Relaxed surfaces of Al3NiPd (P3m1)

Miller indices refer to the conventional cell with roughly a = 4.1 Å, c = 5.0 Å. A slab's termination, or an adsorbate's site, needn't be the most stable one. Unless it was free, the lattice is the bulk crystal's, which may come from another functional.

A (01-11) slab (9 Al, 3 Ni and 3 Pd atoms), relaxed in r2SCAN with the first 8 atoms held:
15
Lattice="4.1109 0 0 -2.0554 6.1633 0 0 0 21.9071" pbc="T T F"
Al 2.055 3.423 6.162
Pd 0 4.886 6.319
Al 0 0.171 6.599
Ni 2.055 1.313 7.332
Al 0 2.763 7.716
Al 0 5.342 8.796
Pd 0 0.715 9.163
Al 2.055 2.162 9.592
Ni 0 3.345 10.207
Al 2.055 4.813 10.592
Al 0 1.278 11.674
Pd 2.055 2.754 12.069
Al 0 4.068 12.676
Ni 2.055 5.382 12.922
Al 2.055 0.486 13.19

A (01-11) slab with CO added as an adsorbate (18 Al, 1 C, 6 Ni, 1 O and 6 Pd atoms), relaxed in r2SCAN with the first 16 atoms held:
32
Lattice="2.0554 6.1633 0 -8.2217 0 0 0 0 21.9071" pbc="T T F"
Al -6.166 3.423 6.162
Al -2.055 3.423 6.162
Pd -4.111 4.886 6.319
Pd 0 4.886 6.319
Al -4.111 0.171 6.599
Al 0 0.171 6.599
Ni -6.166 1.313 7.332
Ni -2.055 1.313 7.332
Al -4.111 2.763 7.716
Al 0 2.763 7.716
Al -4.111 5.342 8.796
Al 0 5.342 8.796
Pd -4.111 0.715 9.163
Pd 0 0.715 9.163
Al -6.166 2.162 9.592
Al -2.055 2.162 9.592
Ni -4.114 3.347 10.204
Ni 0.004 3.343 10.199
Al -6.167 4.802 10.565
Al -2.056 4.844 10.663
Al -4.111 1.277 11.676
Al 0.005 1.281 11.65
Pd -2.054 2.746 12.059
Pd -6.162 2.752 12.083
Al -4.108 4.077 12.627
Al 0.001 4.079 12.619
Ni -6.164 5.375 12.881
Ni -2.054 5.407 13.147
Al -6.195 0.501 13.171
Al -2.022 0.499 13.167
C -2.053 5.285 14.898
O -2.053 5.199 16.044
